Relaxed structures: ScSi3 on amorphous ZrO2

The learned potential PET-MAD made the oxide and the electrode by melting and quenching. DFT then relaxed the atoms toward forces of 0.1 eV/Å.

A periodic stack of oxide and electrode (O84Sc18Si54Zr42), relaxed in r2SCAN:
198
Lattice="10.5 0 0 0 10.5 0 0 0 26.8837" pbc="T T T"
Zr 2.272 2.849 0.105
Zr 2.378 8.326 0.055
Zr 10.036 0.527 0.5
Zr 7.597 3.135 0.555
O 3.587 4.408 0.589
Zr 10.099 5.805 0.698
O 3.879 6.904 0.88
O 3.447 1.424 1.073
O 1.219 6.966 1.105
O 5.882 9.831 1.058
O 1.069 4.33 1.161
O 6.484 7.244 1.281
O 0.951 1.871 1.523
O 6.176 1.917 1.571
O 6.22 4.589 1.64
O 8.469 9.434 1.619
O 3.195 9.345 1.702
O 8.922 4.435 1.79
O 8.762 1.674 1.945
Zr 2.573 5.608 1.999
O 9.373 6.898 2.322
Zr 4.83 8.224 2.29
Zr 7.146 0.284 2.538
O 0.498 10.038 2.484
Zr 2.353 0.543 2.597
Zr 7.539 6.08 2.792
Zr 10.347 3.022 2.872
Zr 5.646 3.356 3.274
O 3.829 4.59 3.287
Zr 9.7 8.656 3.325
O 3.25 7.139 3.411
O 4.066 1.982 3.65
O 0.94 4.696 3.691
O 5.808 6.955 3.661
O 5.739 9.58 3.662
O 1.474 2.063 3.981
O 7.244 4.53 4.111
O 6.585 1.671 4.177
O 8.409 10.084 4.196
O 3.086 10.108 4.315
O 8.137 7.498 4.356
O 0.604 7.664 4.536
O 9.537 2.269 4.649
Zr 2.857 3.474 4.83
Zr 4.381 6.137 4.915
Zr 4.57 0.657 5.228
O 5.036 4.081 5.281
Zr 6.564 8.385 5.27
Zr 0.354 5.731 5.495
Zr 2.231 8.648 5.532
Zr 8.012 1.068 5.63
O 2.606 5.582 5.742
O 4.318 8.078 5.719
O 0.955 10.207 5.905
Zr 0.67 1.742 5.96
O 3.224 1.943 6.068
O 6.353 10.32 6.085
O 1.162 3.741 6.203
O 6.114 6.479 6.206
Zr 7.003 4.547 6.339
O 9.033 5.28 6.349
O 7.376 2.596 6.769
O 9.522 1.051 7.086
Si 0.855 7.296 7.744
Sc 2.227 4.834 7.817
Si 3.347 9.972 7.921
Sc 0.555 10.138 8.012
Sc 5.418 6.953 8.138
Sc 9.251 5.707 8.401
Sc 8.468 2.292 8.546
Si 4.824 4.277 8.479
Si 7.796 8.44 8.547
Si 1.887 1.933 8.694
Si 2.883 7.781 8.793
Si 6.905 4.846 9.148
Si 0.28 3.681 9.424
Si 9.986 8.174 9.441
Si 4.95 0.186 9.452
Si 7.275 0.01 9.589
Si 4.074 2.371 9.611
Si 0.125 1.369 10.204
Si 6.947 7.019 10.384
Sc 2.601 0.301 10.899
Si 8.019 3.217 11.046
Si 2.478 8.072 11.111
Sc 5.485 4.608 11.493
Si 0.579 4.828 11.479
Si 0.316 7.229 11.505
Sc 5.16 8.871 11.568
Si 8.137 5.455 11.788
Si 3.826 2.567 11.951
Si 7.359 10.471 12.007
Si 2.698 4.559 12.38
Si 3.74 6.693 12.556
Si 0.567 1.187 12.66
Si 9.741 3.161 12.665
Si 6.864 2.203 12.879
Sc 7.705 7.803 13.047
Si 4.138 0.599 13.309
Si 9.314 10.21 13.313
Si 10.277 8.105 13.646
Si 7.019 4.982 13.865
Sc 2.416 8.888 13.958
Si 5.063 7.945 14.174
Sc 9.786 5.483 14.276
Si 1.843 4.23 14.517
Sc 5.069 2.997 14.637
Si 8.398 3.183 14.637
Sc 6.509 10.412 14.71
Si 1.047 2.162 15.261
Si 2.986 0.803 15.385
Si 9.381 0.933 15.388
Si 5.56 5.992 15.352
Si 1.78 6.488 15.363
Si 3.524 4.989 15.998
Si 4.502 9.071 16.224
Sc 10.279 8.379 16.412
Si 7.583 8.373 16.605
Si 5.012 1.073 16.711
Si 8.761 6.079 16.683
Si 2.18 9.575 16.784
Si 6.657 3.158 17.048
Si 7.647 0.943 17.055
Sc 9.619 3.226 17.105
Si 0.496 6.009 17.492
Si 5.934 6.919 17.5
Si 10.321 0.481 17.564
Sc 2.408 1.509 18.042
Sc 3.125 7.272 17.996
Si 3.6 4.396 18.223
Si 7.443 5 18.328
Si 8.523 9.806 18.492
Si 1.343 4.036 18.607
Si 5.064 2.565 18.661
Sc 8.478 7.294 19.157
O 2.53 0.906 20.01
O 3.155 7.785 19.991
O 1.334 4.169 20.346
O 9.826 7.173 20.657
O 7.06 7.568 20.685
O 5.035 10.448 20.828
O 10.079 2.053 20.885
O 5.031 5.287 20.903
Zr 3.198 9.513 21.143
Zr 6.952 9.575 21.086
O 7.29 1.167 21.309
Zr 1.494 2.065 21.279
O 8.723 4.592 21.253
Zr 5.303 1.956 21.434
Zr 0.02 5.396 21.365
Zr 6.876 5.597 21.391
O 1.245 9.698 21.371
Zr 3.482 6.298 21.499
O 3.42 2.778 21.768
Zr 8.577 2.599 22.002
O 6.612 3.504 22.038
O 1.488 6.787 22.158
Zr 10.476 8.485 22.237
O 8.698 9.451 22.204
O 4.285 7.833 22.415
O 0.403 4.091 22.925
O 6.309 9.627 23.03
O 3.039 5.102 23.146
O 3.309 10.02 23.209
O 1.597 1.769 23.378
O 6.869 5.793 23.405
O 9.935 6.61 23.372
O 5.162 2.214 23.528
O 9.113 1.44 23.664
Zr 3.321 3.155 23.818
O 8.49 3.825 23.976
O 0.344 9.492 23.974
Zr 8.082 10.142 24.105
Zr 1.353 5.809 24.169
Zr 4.839 8.835 24.227
Zr 6.44 3.705 24.261
Zr 1.84 0.068 24.659
Zr 10.289 2.974 24.692
Zr 8.443 6.183 24.724
O 8.014 8.211 24.68
O 4.743 4.507 25.027
O 1.802 3.891 25.173
O 2.25 7.207 25.222
O 6.186 10.075 25.404
O 3.496 1.862 25.512
O 10.206 5.202 25.546
O 5.557 7.405 25.631
O 3.587 9.671 25.749
O 0.835 1.511 25.86
O 6.408 2.299 25.928
O 7.161 4.828 26.053
O 8.643 10.304 26.115
O 9.253 2.592 26.47
Zr 5.045 0.904 26.617
O 0.991 9.687 26.642
Zr 5.241 5.617 26.693
O 8.673 6.971 26.673
Zr 7.338 8.619 26.731

A periodic stack of oxide and electrode (O84Sc18Si54Zr42), relaxed in r2SCAN:
198
Lattice="10.5 0 0 0 10.5 0 0 0 27.3152" pbc="T T T"
Zr 6.509 8.385 0.224
Zr 7.79 1.717 0.508
Zr 3.935 10.418 0.464
Zr 3.54 3.273 0.662
O 0.045 5.218 0.666
O 6.987 10.377 0.997
O 7.17 3.693 1.072
O 1.657 2.56 1.23
O 5.697 6.596 1.17
Zr 9.667 6.829 1.255
O 2.108 10.213 1.329
O 4.749 8.856 1.41
O 9.57 2.659 1.452
O 4.539 1.547 1.745
O 2.081 7.489 1.8
O 7.939 8.172 1.792
O 3.919 4.742 1.96
O 10.25 10.449 2.03
Zr 3.973 7.138 2.379
O 8.559 5.591 2.603
O 7.666 1.573 2.693
Zr 8.287 9.903 2.701
Zr 0.68 1.924 2.861
Zr 8.079 3.632 3.009
Zr 1.343 8.978 2.984
O 10.115 7.703 3.163
Zr 5.643 1.28 3.563
O 3.343 8.746 3.616
O 2.403 2.916 3.811
O 6.012 3.352 3.821
O 6.577 10.011 3.847
O 9.932 3.136 4
Zr 3.913 4.393 3.963
O 5.122 6.295 4.039
O 1.301 0.41 4.109
O 2.605 5.903 4.06
Zr 8.814 6.557 4.389
O 9.098 10.005 4.657
O 4.076 0.811 4.765
O 8.011 4.624 4.95
O 1.243 8.517 5.205
O 7.549 7.704 5.391
Zr 3.475 9.411 5.505
O 6.719 1.475 5.611
O 10.249 5.88 5.588
Zr 2.59 2.016 5.712
Zr 1.725 6.505 5.729
O 4.265 3.381 5.763
Zr 5.609 7.049 5.876
Zr 7.323 10.047 5.892
Zr 10.157 3.757 6.023
O 5.42 9.146 6.026
Zr 0.224 10.299 6.05
O 0.482 1.893 6.143
Zr 6.63 3.484 6.149
O 1.819 4.231 6.218
O 3.587 7.393 6.156
O 2.283 0.115 6.575
O 5.603 5.218 6.696
O 8.521 3.334 7.123
O 8.962 10.368 7.146
Sc 3.639 4.495 7.479
Si 3.713 2.01 8.486
Si 1.914 6.582 8.492
Si 0.867 8.727 8.673
Si 6.298 7.587 8.878
Si 5.867 2.94 8.952
Si 6.234 9.914 8.959
Si 0.601 4.627 9.091
Sc 8.558 3.501 9.226
Sc 8.992 10.496 9.176
Si 4.087 6.793 9.418
Si 8.202 6.195 9.511
Si 4.118 0.207 9.803
Si 0.273 2.07 9.879
Si 2.319 3.246 9.875
Si 4.882 4.697 10.101
Si 9.674 7.876 10.257
Si 2.204 9.515 10.488
Si 7.157 1.405 10.582
Si 0.81 6.301 10.812
Si 6.438 6.232 11.207
Sc 5.048 8.559 11.357
Si 0.554 0.405 11.54
Si 2.978 6.483 11.59
Si 5.067 1.009 11.847
Si 8.563 5.174 11.843
Si 9.052 9.579 11.757
Si 3.406 4.079 11.911
Sc 0.615 3.903 12.053
Si 8.683 2.805 12.207
Sc 6.112 3.613 12.195
Si 2.474 8.52 12.722
Sc 10.426 7.413 13.54
Si 4.273 9.999 13.509
Si 0.542 1.592 13.593
Si 5.879 6.245 13.557
Sc 3.702 2.27 13.94
Si 8.28 9.421 14.008
Si 8.599 1.312 14.09
Si 6.074 8.546 14.249
Sc 3.281 5.824 14.299
Si 0.705 4.955 14.547
Sc 8.361 4.827 14.596
Si 5.579 4.18 14.844
Si 1.913 0.431 15.134
Si 6.527 1.982 15.17
Si 2.238 8.516 15.347
Si 8.716 7.317 15.818
Sc 10.028 9.694 16.236
Sc 4.626 10.198 16.172
Sc 6.125 6.498 16.462
Si 0.136 3.939 16.631
Si 3.065 2.214 16.653
Si 7.235 9.091 16.717
Sc 0.781 6.628 16.83
Si 0.756 1.662 16.913
Si 6.845 3.945 17.004
Si 3.478 6.152 17.157
Si 8.803 5.326 17.493
Si 6.549 1.653 17.566
Si 2.797 8.425 17.791
Si 2.243 4.284 17.86
Si 4.408 1.287 18.383
Si 8.093 0.069 18.453
Si 10.436 0.535 18.801
Si 0.628 8.776 18.756
Sc 4.84 3.968 18.902
Si 4.951 6.764 18.998
Si 7.058 5.361 19.244
Sc 8.617 7.62 19.193
Sc 5.052 9.395 19.436
Sc 2.058 2.159 19.558
O 1.878 6.093 20.378
O 0.669 3.346 20.553
O 7.534 8.436 20.838
O 3.52 9.287 20.832
O 4.945 3.568 20.899
O 9.485 6.598 20.93
O 7.899 2.012 21.076
O 5.641 0.165 21.194
Zr 0.366 5.207 21.277
Zr 3.079 7.325 21.278
Zr 7.604 10.382 21.338
O 9.704 0.007 21.464
O 2.874 1.991 21.537
Zr 9.853 2.123 21.541
Zr 6.727 3.572 21.828
Zr 3.85 0.262 22.174
Zr 3.43 3.925 22.326
O 4.14 6.002 22.324
Zr 8.077 7.069 22.336
O 9.347 3.993 22.357
O 7.043 5.351 22.683
O 1.697 8.176 22.72
O 1.64 5.006 22.85
Zr 0.248 9.737 22.966
O 9.314 8.386 23.26
O 5.137 3.89 23.42
O 6.443 7.773 23.449
O 7.525 0.017 23.462
O 2.11 0.098 23.482
O 10.127 1.455 23.479
O 4.22 9.01 23.529
O 7.394 2.662 23.725
O 4.745 1.044 23.953
Zr 5.521 6.091 24.149
O 2.83 3.236 24.222
O 8.839 6.236 24.231
Zr 8.68 4.228 24.378
Zr 5.997 9.571 24.503
Zr 2.598 8.349 24.624
O 3.497 6.524 24.814
Zr 8.732 0.948 24.956
Zr 2.479 1.409 25.005
Zr 1.837 5.216 24.957
O 10.313 9.794 25.027
Zr 5.589 2.686 25.076
O 0.978 7.114 25.142
O 0.057 4.377 25.207
O 6.818 4.643 25.241
Zr 9.362 7.822 25.396
O 7.672 8.997 25.72
O 6.798 1.331 25.95
O 5.838 6.928 25.954
O 8.862 2.843 26.056
O 2.436 9.832 26.103
O 0.928 1.586 26.175
O 5.125 9.556 26.3
O 3.886 1.665 26.468
O 4.987 3.953 26.664
O 2.231 4.193 26.673
O 9.173 0.517 26.948
O 8.247 6.596 27.019
Zr 0.215 3.44 27.154
Zr 6.531 5.294 27.238
Zr 0.53 10.222 27.212
O 10.294 8.335 27.277

A periodic stack of oxide and electrode (O84Sc18Si54Zr42), relaxed in r2SCAN:
198
Lattice="10.5 0 0 0 10.5 0 0 0 27.0593" pbc="T T T"
O 4.153 3.015 0.042
O 8.891 4.617 0.039
Zr 8.583 9.327 0.073
Zr 1.989 5.53 0.209
O 4.955 10.108 0.18
O 1.044 0.487 0.344
Zr 8.025 2.599 0.322
Zr 4.195 8.306 0.256
Zr 2.333 2.1 0.516
O 6.243 1.636 0.895
O 5.182 6.564 0.851
O 8.801 0.716 0.952
O 6.667 4.248 1.034
O 2.486 7.376 1.206
O 7.025 9.024 1.362
O 8.328 6.681 1.499
O 3.887 1.278 1.946
Zr 5.121 3.356 1.868
O 3.21 4.732 1.913
O 0.611 5.732 1.894
O 9.793 9.009 1.862
Zr 10.397 0.58 2.133
O 8.98 2.962 2.175
Zr 9.233 5.019 2.243
Zr 5.665 10.487 2.232
O 4.469 8.734 2.397
O 1.398 2.111 2.452
Zr 0.976 7.807 2.646
Zr 4.404 6.594 2.911
Zr 7.958 8.134 3.048
O 1.477 9.779 3.025
O 6.414 6.852 3.245
O 6.328 2.256 3.325
Zr 2.738 0.863 3.613
Zr 1.908 4.346 3.611
O 5.161 4.624 3.602
O 7.129 9.997 3.664
O 2.351 6.645 3.816
O 9.819 7.348 3.852
O 9.819 1.141 4.04
O 10.439 4.215 4.019
O 7.939 4.697 3.96
O 3.295 2.837 4.084
Zr 8.492 2.696 4.228
O 4.54 0.464 4.453
Zr 5.176 2.742 4.948
Zr 6.611 5.871 5.09
O 4.644 6.689 5.067
O 7.546 7.875 5.205
O 1.996 0.637 5.539
O 2.065 4.641 5.585
O 7.246 1.7 5.712
O 9.299 9.744 5.738
Zr 7.225 10.041 5.719
Zr 2.823 6.676 6.01
Zr 0.075 0.791 6.138
O 9.573 2.798 6.106
Zr 9.511 7.677 6.061
O 5.906 4.21 6.189
Sc 0.065 4.699 6.209
O 0.731 6.686 6.244
O 8.627 5.772 6.437
Zr 3.828 10.491 6.561
O 4.48 1.985 6.729
O 3.03 8.565 6.746
O 5.61 9.676 6.691
Sc 8.201 2.297 7.612
Sc 5.009 3.471 7.98
Si 0.34 9.38 8.194
Si 3.784 5.801 8.472
Sc 8.141 5.86 8.489
Si 8.731 8.47 8.584
Si 0.34 1.372 8.775
Si 5.695 7.127 8.828
Sc 2.879 8.453 8.849
Si 7.497 10.413 8.959
Si 2.679 0.761 9.072
Si 0.024 4.788 9.262
Si 7.07 3.673 9.604
Si 5.338 9.387 9.652
Si 2.085 5.77 10.021
Si 1.002 9.957 10.385
Si 3.974 2.137 10.491
Si 0.196 2.887 10.631
Si 8.845 7.625 10.795
Si 6.668 6.846 11.026
Sc 6.592 1.386 11.081
Sc 4.679 4.852 11.091
Si 8.797 10.107 11.224
Si 1.886 7.689 11.346
Sc 8.595 4.678 11.614
Si 2.286 3.266 11.781
Sc 3.252 10.3 11.774
Si 5.524 8.885 11.982
Si 9.252 1.988 12.309
Si 0.55 0.448 12.536
Si 10.457 7.236 12.611
Si 3.694 7.221 12.831
Si 6.479 3.316 12.992
Si 7.342 9.788 13.141
Si 2.83 4.972 13.364
Si 2.303 1.865 13.691
Sc 6.549 6.991 13.81
Si 0.324 9.119 13.998
Si 9.165 5.869 14.125
Si 6.431 1.206 14.165
Si 5.037 4.719 14.207
Si 4.185 0.492 14.483
Si 4.357 8.609 14.637
Si 8.68 8.466 14.729
Sc 8.441 3.298 14.901
Sc 1.758 6.911 15.134
Si 0.599 2.289 15.309
Si 0.232 4.659 15.544
Sc 2.895 3.94 16.042
Si 7.05 5.434 16.017
Si 5.582 3.398 16.126
Si 7.46 1.045 16.397
Sc 10.276 10.334 16.424
Si 3.753 1.355 16.633
Si 7.789 9.208 16.831
Si 3.709 8.461 16.898
Si 10.164 7.068 17.041
Si 9.123 4.919 17.322
Si 3.329 6.212 17.429
Si 1.422 2.048 17.52
Si 2.217 10.221 17.636
Si 5.649 0.936 17.977
Si 4.979 4.613 18.107
Si 1.194 5.354 18.109
Sc 7.334 3.206 18.158
Sc 7.274 7.043 18.446
Si 9.423 8.76 18.527
Si 5.33 9.181 18.477
Sc 1.528 7.902 18.92
Sc 3.46 2.538 19.479
Si 3.318 10.081 19.756
O 7.804 2.671 20.081
O 2.958 4.286 20.528
O 7.243 7.091 20.474
O 7.543 10.004 20.599
Zr 6.483 1.204 20.733
O 4.583 6.639 20.676
O 1.404 7.34 20.894
Zr 4.914 4.788 21.029
O 4.832 2.458 21.052
Zr 1.252 5.249 21.128
O 9.606 5.341 21.246
Zr 5.559 8.296 21.162
O 0.427 3.234 21.459
O 0.627 10.315 21.534
Zr 8.88 3.407 21.623
Zr 9.143 9.805 21.706
O 5.281 10.305 21.77
Zr 2.111 8.959 21.905
O 7.033 4.671 22.021
O 9.25 1.389 22.209
Zr 8.156 6.485 22.168
O 2.748 2.525 22.607
O 9.512 7.986 22.599
Zr 0.929 1.589 22.698
O 3.889 8.171 22.712
O 6.704 1.925 22.787
Zr 4.284 1.148 22.919
O 6.634 7.736 22.932
O 2.141 5.623 23.008
O 4.651 4.802 23.065
O 2.483 0.117 23.393
O 8.034 9.947 23.422
O 8.624 3.396 23.728
Zr 6.342 3.795 23.9
O 1.4 8.192 23.87
Zr 2.893 4.004 24.041
O 9.133 5.828 24.064
O 0.962 3.339 24.248
O 0.032 0.652 24.308
Zr 8.386 1.308 24.281
Zr 3.247 7.244 24.349
O 4.57 2.675 24.406
O 5.197 0.057 24.483
Zr 10.119 7.486 24.632
Zr 6.529 8.974 24.567
Zr 9.935 4.232 25.267
O 6.64 5.151 25.295
O 5.06 7.746 25.426
Zr 1.494 10.19 25.42
O 6.86 2.415 25.498
O 3.174 5.513 25.57
O 7.879 7.762 25.84
O 7.543 10.434 25.791
O 2.951 1.084 25.898
O 9.372 2.334 25.915
O 0.518 6.088 25.855
O 2.725 8.579 25.909
O 10.3 8.99 26.001
Zr 5.127 1.371 26.123
O 1.258 3.694 26.978
Zr 6.97 6.049 26.985

A periodic stack of oxide and electrode (O84Sc18Si54Zr42), relaxed in r2SCAN:
198
Lattice="10.5 0 0 0 10.5 0 0 0 26.9732" pbc="T T T"
O 4.425 2.23 0.088
Zr 8.683 8.731 0.305
Zr 6.9 5.401 0.367
O 2.499 0.19 0.459
Zr 3.596 7.17 0.462
Zr 9.804 3.774 0.643
O 4.776 8.891 0.639
O 8.407 2.095 0.801
O 1.09 2.52 0.817
O 1.824 8.035 1.016
Zr 6.323 2.064 1.157
O 5.101 6.042 1.207
O 7.234 7.531 1.208
O 10.46 10.286 1.248
O 0.707 4.976 1.321
O 9.753 7.631 1.635
O 3.131 3.871 1.766
O 6.162 3.96 1.812
O 8.357 5.127 1.936
O 7.823 9.952 1.876
O 5.118 0.702 2.079
Zr 1.865 9.732 2.172
Zr 0.971 6.593 2.402
Zr 5.935 9.192 2.384
Zr 9.245 0.984 2.494
O 3.175 6.706 2.604
O 9.81 3.025 2.719
Zr 1.531 3.158 2.944
Zr 4.427 4.912 2.894
Zr 8.287 7.041 3.123
O 7.344 1.832 3.159
O 3.72 9.436 3.245
O 1.273 0.966 3.267
Zr 7.697 3.874 3.485
O 6.213 7.694 3.704
O 1.64 4.971 3.804
O 1.3 8.507 3.801
O 10.149 6.526 3.881
O 3.449 2.726 3.976
Zr 4.29 0.887 4.143
O 5.766 3.991 4.191
O 6.175 10.227 4.33
O 9.343 0.775 4.476
O 7.847 5.58 4.526
Zr 3.305 7.583 4.59
O 8.543 8.303 4.745
O 4.134 5.734 4.807
O 0.82 2.919 5.132
Zr 0.833 0.935 5.325
Zr 7.394 1.188 5.307
O 8.064 3.162 5.461
Zr 10.433 7.889 5.494
O 2.824 0.416 5.56
O 5.391 1.775 5.631
Zr 1.094 4.914 5.813
O 1.803 6.936 5.806
Zr 6.629 8.474 5.794
Zr 4.655 3.804 5.931
O 4.476 8.608 5.864
O 9.886 6.031 6.326
O 0.046 9.821 6.29
Zr 8.102 4.986 6.538
O 7.725 10.093 6.534
O 2.803 4.315 6.725
O 7.184 6.854 6.846
O 6.007 4.656 7.053
Sc 3.836 10.129 7.208
Sc 9.248 10.189 7.861
Si 10.355 4.017 8.326
Sc 6.091 6.178 8.541
Si 4.734 2.234 8.641
Sc 2.526 3.717 8.609
Si 5.803 8.956 8.617
Si 7.136 1.747 8.819
Si 0.548 1.705 8.854
Si 0.085 7.95 8.873
Si 2.039 9.4 8.974
Si 8.425 4.876 9.515
Si 2.861 1.095 9.673
Si 0.85 5.774 9.715
Si 3.927 8.194 9.747
Si 3.251 5.933 10.088
Si 7.03 10.244 10.053
Si 9.114 8.974 10.518
Si 7.891 6.913 10.556
Si 8.163 2.823 10.682
Si 10.229 1.779 11.113
Sc 4.255 3.634 11.4
Sc 1.571 7.867 11.469
Si 5.95 6.229 11.709
Si 5.794 0.558 11.96
Si 3.384 1.09 12.071
Si 0.53 5.324 12.066
Si 4.53 8.078 12.06
Si 1.452 3.12 12.202
Si 10.067 10.206 12.247
Si 6.584 2.72 12.505
Sc 8.33 4.945 12.473
Si 3.285 5.935 12.545
Sc 7.634 8.364 12.908
Si 1.979 9.992 13.041
Si 9.96 6.962 13.39
Si 5.155 9.679 13.786
Si 3.935 2.701 13.943
Sc 5.453 5.058 14.206
Si 0.975 1.838 14.431
Sc 3.155 7.86 14.6
Si 7.476 2.879 14.695
Sc 10.432 9.362 14.79
Sc 2.038 4.488 14.855
Si 9.253 1.358 15.085
Si 5.826 7.754 15.147
Sc 3.209 0.533 15.324
Si 8.141 5.277 15.414
Si 0.76 6.779 15.374
Si 8.257 7.769 15.545
Si 5.463 2.275 15.756
Sc 7.002 10.246 15.884
Si 3.779 5.984 16.639
Si 10.12 4.672 16.669
Si 1.546 2.404 16.876
Si 2.005 8.977 16.855
Si 6.148 5.828 16.982
Si 9.658 2.329 17.176
Si 10.352 8.063 17.201
Si 5.139 3.732 17.609
Si 5.032 0.736 17.719
Si 7.312 7.857 17.717
Si 2.72 0.501 17.935
Si 2.804 4.194 17.926
Sc 4.51 8.45 17.979
Sc 7.875 4.246 18.288
Sc 0.113 0.017 18.555
Si 6.868 9.932 18.685
Si 8.309 1.449 18.904
Sc 0.694 5.967 18.924
Si 9.213 8.012 19.232
Si 6.07 2.255 19.259
O 3.954 8.776 20.044
O 7.689 4.872 20.197
O 0.613 0.294 20.437
O 1.689 7.069 20.369
O 0.236 4.645 20.464
Zr 2.813 0.145 20.617
O 2.827 2.102 20.854
O 3.693 5.23 20.871
O 5.621 7.057 20.889
Zr 2.124 3.877 21.026
Zr 5.875 5.088 21.211
Zr 5.989 9.12 21.32
Zr 3.512 7.227 21.373
O 7.415 0.071 21.641
O 4.79 0.318 21.579
Zr 9.441 0.868 21.631
O 8.127 2.579 21.685
Zr 9.014 4.394 21.744
Zr 0.344 7.831 21.709
O 2.087 9.307 22.033
Zr 6.196 1.742 22.054
O 0.225 2.49 22.165
O 5.203 3.498 22.355
O 9.798 9.372 22.451
O 9.802 6.412 22.661
O 7.19 5.109 22.762
O 4.501 8.479 22.81
O 2.084 4.256 23.013
O 7.107 8.358 23.029
O 2.044 7.124 23.158
O 4.71 5.956 23.364
O 8.833 0.843 23.783
O 9.323 4.092 23.811
Zr 0.642 3.132 24.025
Zr 2.715 9.082 23.982
O 6.576 2.211 24.055
Zr 8.634 9.32 24.159
Zr 5.891 4.181 24.274
Zr 2.953 5.651 24.43
Zr 5.746 7.718 24.402
Zr 9.726 5.916 24.728
O 4.181 10.206 24.796
O 4.02 3.95 24.993
O 1.211 9.956 24.952
O 0.921 4.99 25.114
O 1.919 2.142 25.319
O 3.663 7.606 25.286
O 9.578 7.874 25.342
O 6.292 6.017 25.447
Zr 7.975 1.742 25.489
O 7.108 8.715 25.574
O 9.938 2.507 25.795
O 9.103 10.423 26.056
O 6.85 3.544 26.235
Zr 0.678 0.743 26.389
O 8.882 5.27 26.438
O 6.46 0.751 26.538
O 2.905 5.508 26.547
Zr 4.439 0.203 26.641
Zr 2.872 3.407 26.745
